Relaxed surfaces of Ge3Bi2Te6 (R-3m)

Miller indices refer to the conventional cell with roughly a = 4.2 Å, c = 62.2 Å. A slab's termination, or an adsorbate's site, needn't be the most stable one. Unless it was free, the lattice is the bulk crystal's, which may come from another functional.

A (0001) slab (2 Bi, 3 Ge and 6 Te atoms), relaxed in r2SCAN+D4 with the first 5 atoms held:
11
Lattice="4.2874 0 0 -2.1437 3.713 0 0 0 32.3181" pbc="T T F"
Ge 0 0 12.778
Te 2.144 1.238 14.474
Ge 0 2.475 16.159
Te 0 0 17.844
Ge 2.144 1.238 19.541
Te 0 0 7.241
Bi 2.144 1.238 8.994
Te 0 2.475 11.132
Te 0 2.475 21.186
Bi 0 0 23.324
Te 2.144 1.238 25.077

A (0 1 -1 11) slab (16 Bi, 24 Ge and 48 Te atoms), relaxed in r2SCAN+D4 with the first 22 atoms held:
88
Lattice="8.5747 0 0 2.1437 25.0142 0 0 0 26.9195" pbc="T T F"
Te 2.144 2.206 13.087
Te 6.431 2.206 13.087
Te 2.144 6.817 13.128
Te 6.431 6.817 13.128
Ge 4.287 0.142 13.224
Ge 8.575 0.142 13.224
Bi 4.287 4.664 13.206
Bi 8.575 4.664 13.206
Te 4.287 23.06 13.339
Te 8.575 23.06 13.339
Ge 2.144 20.973 13.46
Ge 6.431 20.973 13.46
Te 4.287 18.885 13.581
Te 8.575 18.885 13.581
Bi 2.144 12.267 13.713
Bi 6.431 12.267 13.713
Ge 2.144 16.789 13.696
Ge 6.431 16.789 13.696
Te 4.287 10.114 13.791
Te 8.575 10.114 13.791
Te 4.287 14.725 13.833
Te 8.575 14.725 13.833
Te 4.308 14.201 7.51
Te 8.547 14.201 7.51
Te 4.292 18.823 7.5
Te 8.565 18.822 7.501
Te 4.232 23.081 7.484
Te 8.631 23.084 7.484
Bi 2.138 16.312 7.634
Ge 2.144 24.807 7.605
Bi 6.427 16.521 7.674
Ge 6.426 20.639 7.715
Ge 2.142 21.204 7.698
Te 4.285 8.974 9.833
Te 8.574 8.966 9.833
Te 4.288 4.276 10.033
Te 8.575 4.29 10.036
Bi 2.145 7.019 10.16
Bi 6.423 7.02 10.159
Ge 2.127 2.484 10.329
Ge 6.443 2.485 10.329
Ge 4.359 23.181 10.344
Ge 8.499 23.181 10.344
Te 4.287 0.051 10.425
Te 8.575 0.05 10.386
Ge 4.232 18.901 10.387
Ge 8.628 18.898 10.386
Te 6.43 20.897 10.447
Bi 4.305 14.151 10.48
Bi 8.551 14.15 10.48
Te 2.14 16.66 10.526
Te 2.142 20.886 10.471
Te 6.426 12.028 10.636
Te 2.139 12.054 10.638
Te 6.429 16.659 10.599
Te 8.577 0.272 16.32
Te 4.292 4.877 16.281
Te 8.58 4.903 16.283
Te 4.291 0.271 16.394
Bi 2.126 2.78 16.44
Bi 6.455 2.781 16.439
Te 6.433 21.06 16.448
Te 2.144 16.88 16.494
Te 6.431 16.881 16.533
Te 2.145 21.048 16.472
Ge 4.343 23.044 16.532
Ge 8.521 23.047 16.534
Ge 4.304 14.447 16.59
Ge 8.562 14.446 16.59
Ge 4.216 18.764 16.576
Ge 8.65 18.764 16.575
Bi 4.286 9.912 16.76
Bi 8.583 9.911 16.76
Te 6.431 12.641 16.884
Te 2.143 12.655 16.886
Te 2.146 7.957 17.086
Te 6.432 7.965 17.087
Bi 8.579 0.41 19.245
Ge 6.433 20.741 19.221
Ge 2.149 21.306 19.204
Bi 4.293 0.619 19.286
Ge 6.431 17.138 19.314
Te 2.123 2.729 19.41
Te 6.459 2.73 19.41
Te 4.343 18.864 19.436
Te 8.519 18.861 19.436
Te 4.282 23.122 19.419
Te 8.584 23.123 19.419

A (1 2 -3 14) slab (16 Bi, 24 Ge and 48 Te atoms), relaxed in r2SCAN+D4 with the first 36 atoms held:
88
Lattice="11.3433 0 0 0 21.983 0 0 0 24.6922" pbc="T T F"
Te 4.861 18.144 10.281
Ge 2.431 19.893 10.337
Te 0 21.641 10.392
Ge 8.913 1.416 10.451
Te 6.482 3.137 10.498
Bi 4.051 5.307 10.685
Te 1.62 7.13 10.764
Te 10.533 10.254 11.249
Bi 8.102 12.077 11.328
Te 5.672 14.247 11.515
Ge 3.241 15.968 11.562
Te 0.81 17.726 11.621
Ge 9.723 19.475 11.676
Te 7.292 21.223 11.732
Ge 4.861 0.998 11.791
Te 2.431 2.719 11.838
Bi 0 4.889 12.025
Te 8.913 6.712 12.104
Te 6.482 9.836 12.589
Bi 4.051 11.659 12.668
Te 1.62 13.829 12.855
Ge 10.533 15.55 12.902
Te 8.102 17.308 12.96
Ge 5.672 19.056 13.016
Ge 0.81 0.58 13.13
Te 3.241 20.805 13.071
Te 9.723 2.301 13.177
Bi 7.292 4.471 13.364
Te 4.861 6.294 13.443
Te 2.431 9.418 13.928
Bi 0 11.241 14.007
Te 8.913 13.411 14.194
Ge 6.482 15.132 14.241
Te 4.051 16.89 14.3
Ge 1.62 18.638 14.356
Te 10.533 20.387 14.411
Te 0.128 11.635 7.122
Te 6.449 15.526 7.34
Bi 9.057 13.248 7.429
Te 1.688 19.059 7.747
Te 8.213 0.549 7.908
Te 3.291 3.984 7.869
Ge 3.923 17.203 7.86
Te 9.642 8.015 8.008
Ge 10.373 20.741 7.995
Ge 5.406 2.303 8.102
Bi 0.571 6.246 8.152
Te 7.291 11.17 8.539
Bi 4.956 13.272 8.786
Te 2.454 15.133 8.853
Te 10.636 3.746 9.042
Ge 0.176 17.144 8.96
Te 8.995 18.585 8.986
Ge 6.652 20.568 9.142
Te 4.141 0.112 9.217
Ge 1.707 2.19 9.202
Bi 7.979 6.043 9.355
Te 5.527 7.548 9.357
Bi 0.838 12.317 9.842
Ge 7.208 16.289 9.81
Te 3.347 10.713 9.881
Te 9.685 14.534 9.986
Te 5.71 2.014 14.706
Bi 3.213 4.231 14.85
Te 0.704 5.835 14.812
Ge 8.187 0.259 14.883
Te 9.867 9 15.335
Bi 7.415 10.505 15.337
Ge 2.345 14.358 15.49
Te 11.253 16.436 15.475
Ge 8.743 17.963 15.55
Te 4.758 12.801 15.65
Te 6.399 19.946 15.706
Ge 3.875 21.387 15.732
Te 1.598 1.415 15.839
Bi 10.438 3.276 15.906
Te 8.103 5.377 16.153
Bi 3.48 10.302 16.54
Ge 9.988 14.245 16.59
Te 5.753 8.533 16.685
Ge 5.021 17.79 16.697
Te 0.76 12.564 16.823
Te 7.181 15.999 16.785
Ge 0.128 21.328 16.832
Te 2.364 19.472 16.946
Bi 6.337 3.3 17.263
Te 8.946 1.022 17.352
Te 3.923 4.913 17.57

A (01-12) slab (6 Bi, 9 Ge and 18 Te atoms), relaxed in r2SCAN+D4 with the first 11 atoms held:
33
Lattice="4.2874 0 0 0 21.1303 0 0 0 25.0853" pbc="T T F"
Ge 2.144 17.047 10.917
Te 0 8.288 11.13
Te 2.144 0.949 11.511
Te 0 15.257 11.952
Bi 2.144 6.391 12.153
Ge 0 20.26 12.543
Bi 2.144 13 12.932
Te 0 4.133 13.133
Te 2.144 18.442 13.574
Te 0 11.103 13.955
Ge 2.144 2.343 14.168
Te 2.144 8.79 7.229
Ge 0 17.611 7.62
Te 0 1.606 7.897
Te 2.144 15.883 8.103
Bi 0 7.168 8.345
Ge 2.144 0.069 8.89
Te 2.144 4.727 9.537
Bi 0 13.618 9.473
Te 0 18.828 10.019
Te 2.144 11.636 10.059
Ge 0 2.975 10.241
Ge 0 16.415 14.845
Te 2.144 7.755 15.026
Te 0 0.563 15.066
Te 2.144 14.664 15.548
Bi 0 5.772 15.612
Ge 2.144 19.322 16.195
Bi 0 12.222 16.74
Te 2.144 3.507 16.983
Te 0 17.784 17.188
Ge 0 1.78 17.465
Te 2.144 10.6 17.856

A (0 1 -1 11) slab (8 Bi, 12 Ge and 24 Te atoms), relaxed in r2SCAN+D4 with the first 11 atoms held:
44
Lattice="4.2874 0 0 2.1437 25.0142 0 0 0 26.8043" pbc="T T F"
Te 4.287 19.137 13.208
Te 4.287 23.748 13.249
Ge 2.144 17.073 13.345
Bi 2.144 21.595 13.327
Te 4.287 14.977 13.46
Ge 2.144 12.889 13.581
Te 4.287 10.802 13.702
Bi 2.144 4.184 13.834
Ge 2.144 8.705 13.817
Te 4.287 2.031 13.912
Te 4.287 6.642 13.954
Te 4.29 19.145 7.399
Te 4.284 10.616 7.498
Te 4.286 14.831 7.472
Te 4.285 6.02 7.615
Ge 2.147 17.367 7.618
Bi 2.141 8.279 7.759
Ge 2.144 12.967 7.771
Te 4.288 0.926 9.972
Ge 4.289 19.493 10.117
Ge 4.286 10.758 10.222
Ge 4.288 15.083 10.183
Te 2.146 21.3 10.178
Bi 4.287 23.994 10.27
Te 2.144 17.001 10.4
Te 2.142 12.722 10.523
Bi 4.285 6.026 10.553
Te 2.14 8.484 10.673
Te 2.14 3.902 10.801
Ge 4.288 14.962 16.315
Bi 4.29 19.649 16.317
Ge 4.287 10.645 16.427
Te 2.147 17.158 16.402
Te 2.145 13.038 16.463
Te 2.148 21.757 16.46
Te 2.144 8.806 16.62
Ge 4.287 6.354 16.702
Bi 4.289 1.819 16.879
Te 2.143 4.568 17.032
Te 4.287 24.879 17.204
Ge 2.147 13.009 19.199
Bi 2.147 17.406 19.317
Te 4.291 19.449 19.515
Te 4.29 14.735 19.569

A (12-38) slab (16 Bi, 24 Ge and 48 Te atoms), relaxed in r2SCAN+D4 with the first 34 atoms held:
88
Lattice="11.3433 0 0 3.2409 21.3159 0 0 0 25.601" pbc="T T F"
Ge 12.153 19.098 10.728
Te 3.241 17.357 10.893
Ge 5.672 15.605 11.056
Te 8.102 13.892 11.225
Bi 10.533 11.716 11.312
Te 4.051 6.737 11.375
Bi 6.482 4.919 11.526
Te 1.62 9.897 11.463
Te 8.913 2.742 11.613
Ge 11.343 1.029 11.782
Te 5.672 20.593 11.945
Ge 8.102 18.852 12.11
Te 10.533 17.111 12.274
Ge 12.964 15.359 12.437
Te 4.051 13.646 12.607
Bi 6.482 11.47 12.694
Te 11.343 6.491 12.756
Te 8.913 9.651 12.845
Bi 2.431 4.672 12.907
Te 4.861 2.496 12.994
Ge 7.292 0.783 13.164
Te 12.964 20.347 13.327
Ge 4.051 18.606 13.491
Te 6.482 16.864 13.656
Ge 8.913 15.112 13.819
Te 11.343 13.4 13.988
Te 7.292 6.244 14.138
Bi 2.431 11.223 14.075
Te 4.861 9.405 14.226
Bi 9.723 4.426 14.289
Te 0.81 2.25 14.376
Ge 3.241 0.537 14.545
Te 8.913 20.101 14.708
Ge 11.343 18.359 14.873
Te 4.77 7.447 7.06
Te 9.789 3.487 7.505
Bi 7.07 5.732 7.469
Te 6.513 21.297 7.828
Ge 0.603 1.837 7.99
Te 11.372 17.988 8.256
Ge 8.909 19.52 8.363
Te 12.074 7.337 8.458
Te 4.866 14.491 8.552
Ge 2.497 16.006 8.623
Te 5.775 3.413 8.683
Bi 3.125 5.739 8.714
Te 9.846 10.629 8.668
Bi 7.497 12.29 8.781
Ge 8.194 1.903 9.049
Te 13.863 21.13 9.296
Ge 5.009 19.599 9.422
Te 7.359 17.607 9.564
Ge 9.919 16.196 9.709
Te 12.192 14.197 9.828
Te 8.043 7.02 9.931
Bi 10.579 5.327 9.978
Te 5.712 10.298 10.004
Bi 3.327 12.302 10.067
Ge 3.889 1.08 10.188
Te 1.602 3.036 10.265
Te 9.687 20.818 10.649
Te 13.81 16.64 14.952
Te 7.311 13.106 15.336
Ge 5.024 15.062 15.413
Bi 5.585 3.84 15.534
Te 3.201 5.844 15.597
Bi 9.677 10.814 15.623
Te 12.213 9.122 15.67
Te 8.063 1.945 15.773
Ge 13.578 21.262 15.892
Te 4.795 19.851 16.037
Ge 7.145 17.859 16.179
Te 9.634 16.327 16.305
Ge 12.061 14.239 16.552
Bi 1.415 3.851 16.82
Te 10.41 5.513 16.933
Bi 5.788 10.403 16.887
Te 3.137 12.729 16.918
Ge 6.415 0.136 16.978
Te 4.047 1.651 17.049
Te 8.182 8.805 17.143
Ge 3.245 17.937 17.238
Te 12.124 19.47 17.345
Ge 8.309 14.305 17.611
Te 5.641 16.16 17.773
Bi 1.843 10.41 18.132
Te 10.466 12.654 18.096
Te 4.143 8.694 18.541

A (12-35) slab (16 Bi, 24 Ge and 48 Te atoms), relaxed in r2SCAN+D4 with the first 36 atoms held:
88
Lattice="11.3433 0 0 -0.8102 21.1148 0 0 0 26.894" pbc="T T F"
Te 9.723 11.049 11.296
Te 0.81 7.89 11.414
Ge 4.861 20.027 11.355
Te 7.292 18.3 11.633
Bi 3.241 6.085 11.684
Te 5.672 3.919 11.913
Ge 9.723 16.562 11.91
Ge 8.102 2.221 12.194
Te 0.81 14.864 12.192
Bi 3.241 12.698 12.421
Te 10.533 0.483 12.471
Te 5.672 10.893 12.69
Ge 0.81 19.871 12.75
Te 8.102 7.734 12.809
Te 3.241 18.144 13.028
Bi 10.533 5.929 13.078
Te 1.62 3.763 13.308
Ge 5.672 16.407 13.305
Ge 4.051 2.065 13.589
Te 8.102 14.709 13.586
Bi 10.533 12.543 13.816
Te 6.482 0.328 13.866
Te 1.62 10.738 14.085
Ge 8.102 19.716 14.144
Te 4.051 7.579 14.204
Te 10.533 17.989 14.423
Bi 6.482 5.774 14.473
Te 8.913 3.608 14.702
Ge 1.62 16.251 14.7
Ge 0 1.91 14.984
Te 4.051 14.553 14.981
Bi 6.482 12.387 15.21
Te 2.431 0.172 15.261
Te 8.913 10.582 15.48
Ge 4.051 19.56 15.539
Te 0 7.423 15.598
Te 1.531 8.317 7.066
Bi 3.823 6.63 7.576
Te 6.545 4.385 7.763
Te 0.037 0.907 8.315
Ge 8.703 2.767 8.349
Te 8.824 8.269 8.452
Bi -0.107 6.717 8.831
Te 2.538 4.405 8.966
Te 4.087 18.743 8.963
Ge 1.625 20.284 8.971
Ge 4.964 2.904 9.415
Te 8.932 15.261 9.496
Ge 6.569 16.78 9.463
Te 7.379 0.839 9.791
Te 4.816 8.076 9.946
Te 2.533 11.39 9.887
Bi 0.15 12.993 9.928
Ge 9.068 20.434 10.019
Bi 7.338 6.377 10.117
Te 0.072 18.454 10.292
Te 9.706 4.107 10.542
Ge 2.635 17.053 10.529
Ge 0.639 2.167 10.596
Te 4.916 15.051 10.779
Te 3.211 0.616 11.166
Bi 7.391 13.166 11.155
Bi 2.332 5.306 15.739
Te 6.512 17.856 15.728
Te 4.806 3.421 16.115
Ge 9.083 16.305 16.298
Ge 7.088 1.419 16.365
Te 0.017 14.365 16.352
Te 9.651 0.018 16.602
Bi 2.385 12.095 16.777
Te 4.907 10.396 16.948
Ge -0.155 19.153 16.875
Bi 9.573 5.479 16.966
Te 7.19 7.082 17.007
Te 2.344 17.633 17.103
Ge 3.154 1.692 17.431
Te 0.791 3.211 17.398
Ge 4.759 15.569 17.479
Te 7.185 14.067 17.928
Ge 7.288 19.303 17.923
Te 4.826 20.844 17.931
Bi 9.83 11.755 18.063
Te 0.899 10.203 18.442
Ge 1.02 15.705 18.545
Te 9.686 17.565 18.579
Te 3.178 14.087 19.131
Bi 5.9 11.842 19.318
Te 8.192 10.155 19.828

A (0 1 -1 11) slab (8 Bi, 12 Ge and 24 Te atoms), relaxed in r2SCAN+D4 with the first 11 atoms held:
44
Lattice="4.2874 0 0 2.1437 25.0142 0 0 0 26.7984" pbc="T T F"
Te 2.144 2.206 13.087
Te 2.144 6.817 13.128
Ge 4.287 0.142 13.224
Bi 4.287 4.664 13.206
Te 4.287 23.06 13.339
Ge 2.144 20.973 13.46
Te 4.287 18.885 13.581
Bi 2.144 12.267 13.713
Ge 2.144 16.789 13.696
Te 4.287 10.114 13.791
Te 4.287 14.725 13.833
Te 4.286 18.894 7.311
Te 4.287 23.142 7.373
Te 4.285 14.272 7.497
Ge 2.144 24.897 7.583
Bi 2.142 16.441 7.673
Ge 2.143 20.668 7.701
Te 4.286 8.955 9.82
Te 4.289 4.26 9.985
Bi 2.141 7.003 10.161
Ge 2.144 2.478 10.321
Te 0 0.006 10.359
Te 2.143 20.867 10.441
Bi 4.285 14.132 10.511
Ge 4.287 23.107 10.475
Te 2.139 12.036 10.598
Te 2.14 16.657 10.57
Ge 4.287 18.862 10.708
Te 4.291 4.909 16.235
Te 4.29 0.316 16.283
Te 2.145 21.057 16.439
Bi 2.146 2.774 16.502
Te 2.144 16.884 16.466
Ge 4.287 14.463 16.588
Ge 4.287 18.725 16.678
Ge 4.289 23.015 16.702
Bi 4.289 9.907 16.765
Te 2.142 12.654 16.845
Te 2.145 7.959 17.064
Bi 4.289 0.425 19.221
Ge 2.144 20.67 19.207
Te 2.146 2.722 19.414
Te 4.287 18.84 19.381
Te 4.289 23.153 19.431

A (01-18) slab (8 Bi, 12 Ge and 24 Te atoms), relaxed in r2SCAN+D4 with the first 16 atoms held:
44
Lattice="4.2874 0 0 0 23.2034 0 0 0 28.1067" pbc="T T F"
Ge 0 14.643 11.579
Te 2.144 12.581 11.974
Ge 0 10.528 12.374
Te 2.144 8.476 12.775
Ge 0 6.414 13.17
Te 2.144 4.388 13.583
Bi 0 1.936 13.794
Te 0 19.66 13.946
Te 2.144 23.016 14.161
Bi 2.144 17.537 14.313
Te 0 15.085 14.524
Ge 2.144 13.058 14.937
Te 0 10.996 15.332
Ge 2.144 8.944 15.732
Te 0 6.892 16.132
Ge 2.144 4.83 16.528
Te 0 23.052 7.102
Bi 2.144 21.152 7.606
Te 0 18.341 7.832
Ge 2.144 16.59 8.397
Te 0 14.165 8.794
Ge 2.144 12.343 9.232
Te 0 10.039 9.564
Ge 2.144 8.202 10.03
Te 0 6.007 10.313
Te 2.144 21.348 10.574
Bi 2.144 3.768 10.673
Te 0 1.537 10.854
Bi 0 19.225 10.892
Te 2.144 16.707 11.166
Te 0 2.765 16.941
Bi 2.144 0.247 17.215
Te 2.144 17.935 17.252
Bi 0 15.705 17.434
Te 0 21.328 17.532
Te 2.144 13.466 17.793
Ge 0 11.27 18.077
Te 2.144 9.433 18.543
Ge 0 7.129 18.874
Te 2.144 5.308 19.312
Ge 0 2.883 19.71
Te 2.144 1.131 20.275
Bi 0 21.524 20.501
Te 2.144 19.624 21.005

A (1 1 -2 18) slab (12 Bi, 18 Ge and 36 Te atoms), relaxed in r2SCAN+D4 with the first 28 atoms held:
66
Lattice="7.4259 0 0 2.4753 24.6129 0 0 0 25.6199" pbc="T T F"
Te 3.713 4.678 10.885
Te 7.426 17.088 10.949
Te 6.188 21.067 10.873
Te 8.664 13.094 11.015
Te 2.475 0.892 11.079
Te 2.475 9.115 11.091
Bi 1.238 6.181 11.807
Ge 4.951 18.534 11.835
Ge 6.188 14.531 11.896
Ge 7.426 10.528 11.957
Bi 3.713 22.88 11.985
Te 7.426 3.557 12.713
Te 2.475 19.946 12.701
Te 4.951 11.974 12.843
Te 3.713 15.968 12.777
Te 6.188 7.995 12.919
Te 8.664 24.384 12.907
Bi 4.951 5.061 13.635
Ge 2.475 13.411 13.724
Ge 8.664 17.414 13.663
Ge 3.713 9.407 13.784
Bi 7.426 21.76 13.813
Te 3.713 2.437 14.541
Te 6.188 18.826 14.529
Te 7.426 14.848 14.604
Te 2.475 6.875 14.746
Te 1.238 10.853 14.671
Te 4.951 23.264 14.735
Te 3.897 7.058 7.205
Te 2.604 11.36 7.395
Te 7.47 19.214 7.395
Bi 1.667 8.587 8.24
Ge 5.24 20.483 8.3
Ge 6.24 16.977 8.432
Bi 1.121 0.542 8.493
Ge 7.763 12.522 8.455
Te 2.558 22.473 8.962
Te 6.172 2.006 9.142
Te 7.551 5.831 9.061
Te 3.859 18.212 9.111
Te 6.31 10.308 9.245
Te 5.004 14.19 9.301
Ge 3.904 11.681 9.796
Bi 5.066 7.201 9.858
Ge 8.507 19.555 10.038
Bi 7.567 24.082 10.183
Ge 2.752 15.442 10.256
Bi 1.096 3.859 15.437
Ge 5.911 12.499 15.364
Ge 7.583 8.386 15.582
Ge 4.759 16.26 15.824
Bi 3.598 20.74 15.762
Te 3.66 13.751 16.319
Te 2.354 17.633 16.375
Te 7.442 1.323 16.478
Te 4.805 9.729 16.508
Te 8.538 22.111 16.559
Te 6.106 5.469 16.658
Bi 5.067 2.787 17.127
Ge 2.423 10.965 17.188
Ge 8.327 15.42 17.165
Ge 3.423 7.458 17.32
Bi 6.997 19.354 17.38
Te 1.193 8.728 18.225
Te 6.059 16.582 18.225
Te 4.766 20.883 18.415

A (12-32) slab (16 Bi, 24 Ge and 48 Te atoms), relaxed in r2SCAN+D4 with the first 40 atoms held:
88
Lattice="11.3433 0 0 -4.8614 21.0057 0 0 0 28.1517" pbc="T T F"
Te 0 1.392 11.581
Te -2.431 15.66 11.748
Bi 0 6.866 11.825
Ge -2.431 20.693 11.973
Bi 0 13.514 12.121
Te 2.431 4.72 12.197
Te 0 18.989 12.365
Te 2.431 11.731 12.51
Ge 4.861 3.045 12.591
Te 4.861 8.587 12.838
Ge 2.431 17.273 12.757
Te 7.292 1.329 12.983
Bi 7.292 6.804 13.227
Te 4.861 15.598 13.15
Ge 4.861 20.631 13.375
Bi 7.292 13.452 13.523
Te 9.723 4.658 13.599
Te -4.051 18.926 13.767
Te -1.62 11.669 13.912
Ge 0.81 2.982 13.993
Te 0.81 8.524 14.24
Ge -1.62 17.211 14.159
Te 3.241 1.267 14.385
Bi 3.241 6.741 14.629
Te 0.81 15.535 14.552
Ge 0.81 20.568 14.777
Bi 3.241 13.389 14.925
Te 5.672 4.595 15.001
Te 3.241 18.864 15.169
Te 5.672 11.606 15.314
Ge 8.102 2.92 15.395
Te 8.102 8.462 15.642
Ge 5.672 17.148 15.561
Te 10.533 1.204 15.787
Bi -0.81 6.679 16.031
Te -3.241 15.473 15.954
Ge -3.241 20.506 16.179
Bi -0.81 13.327 16.327
Te 1.62 4.533 16.403
Te -0.81 18.801 16.571
Te -1.678 8.833 7.109
Bi 0.591 7.14 7.701
Te 3.336 4.931 8.017
Te 5.589 8.855 8.469
Ge 5.481 3.338 8.742
Te 8.131 1.496 8.81
Bi 7.996 7.329 8.923
Te -0.699 5.037 9.268
Ge 5.71 20.739 9.547
Te -3.202 19.246 9.673
Ge 1.768 3.541 9.765
Te 1.578 8.745 9.958
Bi 4.121 7.055 10.247
Te 4.144 1.52 10.3
Ge -0.695 17.241 10.343
Te 1.606 15.746 10.476
Ge 1.833 20.996 10.604
Te 6.478 4.846 10.836
Ge 8.788 2.877 11.018
Bi 4.201 13.6 11.001
Te 4.114 19.062 11.017
Te 6.567 11.973 11.086
Te 8.906 8.671 11.422
Ge 6.721 17.639 11.354
Te 1.627 11.522 16.73
Ge 3.812 2.554 16.798
Te 6.419 1.131 17.135
Te 3.966 8.22 17.066
Ge 1.745 17.316 17.134
Bi 6.332 6.593 17.151
Te 4.055 15.347 17.315
Ge 3.839 20.203 17.548
Te 8.927 4.447 17.676
Ge -0.115 2.952 17.808
Bi 6.412 13.138 17.905
Te 6.389 18.673 17.852
Te -2.389 11.448 18.194
Ge -2.578 16.653 18.387
Te 2.392 0.947 18.478
Ge -0.038 20.46 18.605
Te -0.111 15.156 18.884
Bi 2.537 12.864 19.229
Te 2.402 18.697 19.342
Ge 5.052 16.855 19.41
Te 4.944 11.338 19.683
Te 7.198 15.262 20.135
Bi -1.401 13.053 20.451
Te 0.868 11.36 21.043

A (2 2 -4 15) slab (20 Bi, 30 Ge and 60 Te atoms), relaxed in r2SCAN+D4 with the first 44 atoms held:
110
Lattice="7.4259 0 0 1.2377 43.3167 0 0 0 24.6406" pbc="T T F"
Te 4.951 16.578 10.346
Bi 3.713 25.683 10.458
Ge 2.475 0.094 10.561
Te 3.713 9.029 10.63
Te 4.951 34.722 10.554
Ge 2.475 18.211 10.763
Te 1.238 27.392 10.895
Te 7.426 1.699 10.971
Ge 2.475 36.327 10.964
Bi 1.238 10.738 11.067
Te 7.426 19.843 11.18
Te 7.426 37.971 11.384
Bi 4.951 3.76 11.497
Te 6.188 12.799 11.593
Ge 4.951 21.487 11.599
Te 6.188 30.422 11.669
Ge 4.951 39.604 11.801
Te 2.475 5.469 11.933
Ge 3.713 14.404 12.003
Te 2.475 23.092 12.009
Bi 3.713 32.131 12.105
Te 2.475 41.237 12.218
Te 1.238 16.047 12.423
Bi 7.426 25.153 12.535
Te 1.238 34.192 12.631
Ge 7.426 42.88 12.638
Te 7.426 8.498 12.707
Ge 6.188 17.68 12.84
Te 3.713 1.168 13.048
Te 4.951 26.862 12.972
Ge 6.188 35.797 13.041
Bi 4.951 10.207 13.144
Te 3.713 19.313 13.257
Te 3.713 37.44 13.461
Bi 1.238 3.229 13.574
Te 2.475 12.268 13.67
Ge 1.238 20.956 13.676
Te 2.475 29.891 13.746
Ge 1.238 39.073 13.878
Te 6.188 4.938 14.01
Ge 7.426 13.873 14.08
Te 6.188 22.561 14.086
Bi 7.426 31.6 14.182
Te 6.188 40.706 14.295
Te 7.542 38.992 7.333
Te 6.315 31.741 7.356
Bi 4.789 4.902 7.521
Te 6.297 13.828 7.461
Te 2.417 6.513 7.642
Ge 4.813 22.603 7.728
Te 2.608 24.082 7.83
Ge 5.28 40.382 7.873
Ge 4.06 15.221 8.052
Bi 3.98 33.294 8.125
Te 2.534 42.38 8.196
Te 1.293 17.157 8.376
Bi 7.214 26.375 8.517
Te 7.612 9.727 8.559
Te 1.358 35.288 8.582
Ge 6.412 0.457 8.735
Te 3.687 2.487 8.744
Te 4.841 27.889 8.763
Ge 6.603 36.991 8.904
Ge 6.449 18.523 8.973
Bi 5.296 11.436 9.075
Te 3.83 20.474 9.206
Te 3.793 38.543 9.323
Bi 1.294 4.477 9.418
Te 2.576 13.403 9.514
Ge 1.576 22.155 9.537
Te 2.567 31.059 9.481
Ge 1.522 40.188 9.546
Ge 7.653 14.961 9.694
Te 6.301 23.836 9.824
Bi 7.474 32.717 9.827
Te 6.112 6.094 9.855
Te 6.171 41.808 10.103
Te 4.968 15.476 14.537
Te 3.79 7.873 14.785
Bi 3.665 24.567 14.814
Te 4.838 33.448 14.817
Ge 3.485 42.323 14.947
Te 7.326 0.564 15.127
Ge 2.191 17.096 15.095
Ge 2.136 35.129 15.103
Bi 1.182 9.49 15.222
Te 1.146 26.225 15.16
Te 7.346 18.741 15.317
Te 7.309 36.81 15.435
Bi 4.605 2.531 15.566
Ge 4.536 20.292 15.736
Ge 4.69 38.761 15.668
Te 6.215 11.48 15.897
Ge 3.489 13.51 15.906
Te 6.298 29.395 15.877
Te 2.289 4.24 16.081
Te 2.355 21.996 16.058
Bi 3.925 30.908 16.124
Te 2.42 40.127 16.264
Te 1.179 14.903 16.445
Bi 7.159 23.99 16.515
Ge 7.079 42.063 16.589
Ge 5.859 16.901 16.767
Te 1.104 33.202 16.811
Ge 6.326 34.681 16.912
Te 7.484 7.454 16.999
Bi 5.112 9.065 17.119
Te 3.604 0.139 17.18
Te 3.597 18.292 17.307
Te 4.824 25.543 17.284
